Relaxed structures from a DFT study of the reaction Si2H6(g) → SiH3* + SiH3* (dissociative adsorption) at the two atoms of one dimer (bare Si and bare Si) on otherwise Cl-covered Si(001)-2×1

They can include metastable forms and reference structures, such as a clean host or a free molecule. Learned potentials proposed many of the starting structures, and made any amorphous part.

A slab (Cl14H38Si114), relaxed in r2SCAN+rVV10 with the first 64 atoms held:
166
Lattice="15.3748 0 0 0 15.3748 0 0 0 27.5" pbc="T T F"
H 1.922 0.789 6
H 5.766 0.789 6
H 9.609 0.789 6
H 13.453 0.789 6
H 1.922 3.055 6
H 5.766 3.055 6
H 9.609 3.055 6
H 13.453 3.055 6
H 1.922 4.633 6
H 5.766 4.633 6
H 9.609 4.633 6
H 13.453 4.633 6
H 1.922 6.899 6
H 5.766 6.899 6
H 9.609 6.899 6
H 13.453 6.899 6
H 1.922 8.476 6
H 5.766 8.476 6
H 9.609 8.476 6
H 13.453 8.476 6
H 1.922 10.742 6
H 5.766 10.742 6
H 9.609 10.742 6
H 13.453 10.742 6
H 1.922 12.32 6
H 5.766 12.32 6
H 9.609 12.32 6
H 13.453 12.32 6
H 1.922 14.586 6
H 5.766 14.586 6
H 9.609 14.586 6
H 13.453 14.586 6
Si 1.922 1.922 6.968
Si 5.766 1.922 6.968
Si 9.609 1.922 6.968
Si 13.453 1.922 6.968
Si 1.922 5.766 6.968
Si 5.766 5.766 6.968
Si 9.609 5.766 6.968
Si 13.453 5.766 6.968
Si 1.922 9.609 6.968
Si 5.766 9.609 6.968
Si 9.609 9.609 6.968
Si 13.453 9.609 6.968
Si 1.922 13.453 6.968
Si 5.766 13.453 6.968
Si 9.609 13.453 6.968
Si 13.453 13.453 6.968
Si 0 1.922 8.327
Si 3.844 1.922 8.327
Si 7.687 1.922 8.327
Si 11.531 1.922 8.327
Si 0 5.766 8.327
Si 3.844 5.766 8.327
Si 7.687 5.766 8.327
Si 11.531 5.766 8.327
Si 0 9.609 8.327
Si 3.844 9.609 8.327
Si 7.687 9.609 8.327
Si 11.531 9.609 8.327
Si 0 13.453 8.327
Si 3.844 13.453 8.327
Si 7.687 13.453 8.327
Si 11.531 13.453 8.327
Si 3.877 0 9.685
Si 7.661 0 9.685
Si 11.564 0 9.684
Si 15.346 0 9.682
Si 3.873 3.844 9.685
Si 7.655 3.842 9.68
Si 11.562 3.842 9.683
Si 15.336 3.846 9.688
Si 3.874 7.687 9.684
Si 7.664 7.687 9.683
Si 11.564 7.687 9.685
Si 15.34 7.687 9.683
Si 3.874 11.531 9.685
Si 7.655 11.533 9.68
Si 11.562 11.532 9.683
Si 15.336 11.529 9.688
Si 1.924 0 10.964
Si 9.613 0 10.968
Si 1.919 3.843 10.962
Si 9.607 3.837 10.956
Si 1.919 7.687 10.96
Si 9.612 7.687 10.967
Si 1.919 11.531 10.962
Si 9.607 11.537 10.956
Si 5.771 0 11.12
Si 13.457 0 11.117
Si 5.768 3.843 11.118
Si 13.445 3.855 11.131
Si 5.771 7.687 11.112
Si 13.454 7.687 11.124
Si 5.768 11.531 11.118
Si 13.445 11.52 11.131
Si 1.923 1.922 12.286
Si 9.617 1.923 12.287
Si 1.915 5.766 12.283
Si 9.642 5.756 12.278
Si 1.915 9.609 12.283
Si 9.642 9.619 12.277
Si 1.923 13.452 12.286
Si 9.617 13.452 12.287
Si 5.772 1.923 12.519
Si 13.456 1.922 12.512
Si 5.77 5.771 12.513
Si 13.421 5.777 12.537
Si 5.77 9.604 12.512
Si 13.422 9.597 12.536
Si 5.772 13.452 12.518
Si 13.455 13.453 12.512
Si 7.796 9.626 13.75
Si 0.094 1.923 13.767
Si 3.754 1.921 13.765
Si 7.788 1.922 13.771
Si 11.448 1.928 13.769
Si 7.796 5.749 13.751
Si 0.082 5.767 13.763
Si 3.751 5.765 13.758
Si 11.411 5.866 13.81
Si 11.411 9.51 13.809
Si 0.082 9.608 13.762
Si 3.751 9.61 13.758
Si 11.448 13.447 13.769
Si 0.094 13.452 13.767
Si 3.754 13.453 13.765
Si 7.788 13.452 13.771
Si 8.677 7.687 14.747
Si 0.714 0 14.978
Si 3.133 0 14.979
Si 8.412 0 14.981
Si 10.831 0 14.979
Si 0.714 3.847 14.977
Si 3.133 3.845 14.973
Si 8.447 3.842 14.966
Si 10.862 3.879 14.953
Si 0.706 7.687 14.974
Si 3.125 7.687 14.962
Si 0.714 11.527 14.977
Si 3.133 11.53 14.973
Si 8.446 11.531 14.965
Si 10.862 11.495 14.953
Si 10.992 7.688 15.303
H 7.745 7.692 16.23
Cl 0.013 -0.001 16.916
Cl 3.838 0 16.915
Cl 7.707 -0.001 16.919
Cl 11.528 0 16.918
Cl 0.024 3.843 16.919
Cl 3.853 3.855 16.908
Cl 7.765 3.875 16.922
Cl 11.54 3.874 16.907
Cl 3.855 7.688 16.901
Cl 15.371 7.686 16.911
Cl 0.024 11.53 16.919
Cl 3.853 11.521 16.908
Cl 7.764 11.496 16.921
Cl 11.538 11.499 16.907
Si 7.524 7.684 17.787
H 6.704 6.466 17.959
H 6.71 8.904 17.972
H 10.342 6.442 18.515
H 10.348 8.904 18.531
Si 9.599 7.673 18.861
H 9.244 7.664 20.306

A slab (Cl14H38Si114), relaxed in r2SCAN+rVV10 with the first 64 atoms held:
166
Lattice="15.3748 0 0 0 15.3748 0 0 0 27.5" pbc="T T F"
H 1.922 0.789 6
H 5.766 0.789 6
H 9.609 0.789 6
H 13.453 0.789 6
H 1.922 3.055 6
H 5.766 3.055 6
H 9.609 3.055 6
H 13.453 3.055 6
H 1.922 4.633 6
H 5.766 4.633 6
H 9.609 4.633 6
H 13.453 4.633 6
H 1.922 6.899 6
H 5.766 6.899 6
H 9.609 6.899 6
H 13.453 6.899 6
H 1.922 8.476 6
H 5.766 8.476 6
H 9.609 8.476 6
H 13.453 8.476 6
H 1.922 10.742 6
H 5.766 10.742 6
H 9.609 10.742 6
H 13.453 10.742 6
H 1.922 12.32 6
H 5.766 12.32 6
H 9.609 12.32 6
H 13.453 12.32 6
H 1.922 14.586 6
H 5.766 14.586 6
H 9.609 14.586 6
H 13.453 14.586 6
Si 1.922 1.922 6.968
Si 5.766 1.922 6.968
Si 9.609 1.922 6.968
Si 13.453 1.922 6.968
Si 1.922 5.766 6.968
Si 5.766 5.766 6.968
Si 9.609 5.766 6.968
Si 13.453 5.766 6.968
Si 1.922 9.609 6.968
Si 5.766 9.609 6.968
Si 9.609 9.609 6.968
Si 13.453 9.609 6.968
Si 1.922 13.453 6.968
Si 5.766 13.453 6.968
Si 9.609 13.453 6.968
Si 13.453 13.453 6.968
Si 0 1.922 8.327
Si 3.844 1.922 8.327
Si 7.687 1.922 8.327
Si 11.531 1.922 8.327
Si 0 5.766 8.327
Si 3.844 5.766 8.327
Si 7.687 5.766 8.327
Si 11.531 5.766 8.327
Si 0 9.609 8.327
Si 3.844 9.609 8.327
Si 7.687 9.609 8.327
Si 11.531 9.609 8.327
Si 0 13.453 8.327
Si 3.844 13.453 8.327
Si 7.687 13.453 8.327
Si 11.531 13.453 8.327
Si 3.875 0 9.683
Si 7.66 0 9.684
Si 11.566 0.001 9.681
Si 15.345 -0.001 9.683
Si 3.874 3.844 9.685
Si 7.656 3.842 9.679
Si 11.565 3.842 9.681
Si 15.339 3.845 9.686
Si 3.873 7.688 9.684
Si 7.664 7.688 9.684
Si 11.563 7.689 9.686
Si 15.339 7.688 9.685
Si 3.874 11.529 9.686
Si 7.656 11.532 9.682
Si 11.561 11.53 9.686
Si 15.336 11.529 9.689
Si 1.923 -0.002 10.964
Si 9.616 0.003 10.96
Si 1.92 3.843 10.962
Si 9.61 3.84 10.95
Si 1.919 7.687 10.961
Si 9.612 7.695 10.97
Si 1.918 11.53 10.963
Si 9.606 11.533 10.962
Si 5.767 0.002 11.116
Si 5.769 3.844 11.117
Si 13.449 3.852 11.128
Si 5.769 7.69 11.113
Si 13.452 7.689 11.127
Si 5.769 11.528 11.121
Si 13.444 11.518 11.133
Si 13.455 15.372 11.118
Si 1.923 1.921 12.285
Si 9.617 1.925 12.279
Si 1.918 5.765 12.284
Si 9.649 5.758 12.27
Si 1.914 9.607 12.285
Si 9.633 9.62 12.298
Si 1.923 13.451 12.286
Si 9.623 13.457 12.278
Si 5.769 1.924 12.515
Si 13.455 1.921 12.51
Si 5.771 5.772 12.51
Si 13.427 5.773 12.533
Si 5.772 9.601 12.521
Si 13.416 9.598 12.544
Si 13.45 13.449 12.516
Si 5.765 13.454 12.511
Si 7.804 5.754 13.735
Si 7.788 13.465 13.745
Si 0.093 1.921 13.766
Si 3.754 1.92 13.765
Si 7.787 1.926 13.761
Si 11.444 1.924 13.763
Si 0.085 5.767 13.764
Si 3.754 5.763 13.759
Si 11.419 5.858 13.802
Si 11.408 9.508 13.827
Si 0.081 9.604 13.765
Si 3.75 9.609 13.761
Si 7.789 9.618 13.782
Si 11.441 13.439 13.776
Si 0.092 13.451 13.765
Si 3.753 13.451 13.768
Si 8.692 7.675 14.768
Si 10.858 3.873 14.947
Si 0.713 -0.001 14.978
Si 3.132 -0.001 14.979
Si 8.408 0.006 14.972
Si 10.826 -0.001 14.976
Si 0.712 3.846 14.975
Si 3.131 3.843 14.974
Si 8.439 3.85 14.951
Si 0.714 7.686 14.981
Si 3.135 7.684 14.967
Si 0.707 11.526 14.975
Si 3.126 11.528 14.977
Si 10.835 11.494 14.972
Si 8.414 11.557 14.961
Si 11.015 7.667 15.311
H 7.828 7.462 16.276
Cl 0.012 -0.001 16.915
Cl 7.699 0.037 16.908
Cl 11.521 0.002 16.916
Cl 0.022 3.841 16.917
Cl 3.837 3.846 16.913
Cl 11.55 3.846 16.897
Cl 7.698 3.928 16.888
Cl 0.007 7.684 16.918
Cl 3.895 7.676 16.894
Cl 0.006 11.532 16.913
Cl 3.822 11.517 16.919
Cl 11.485 11.502 16.936
Cl 7.628 11.672 16.875
Cl 3.837 15.373 16.915
H 9.089 9.182 17.433
Si 8.093 8.123 17.684
H 6.752 8.689 17.964
H 9.955 5.708 18.571
Si 8.834 6.466 19.161
H 7.701 5.596 19.54
H 9.291 7.241 20.343
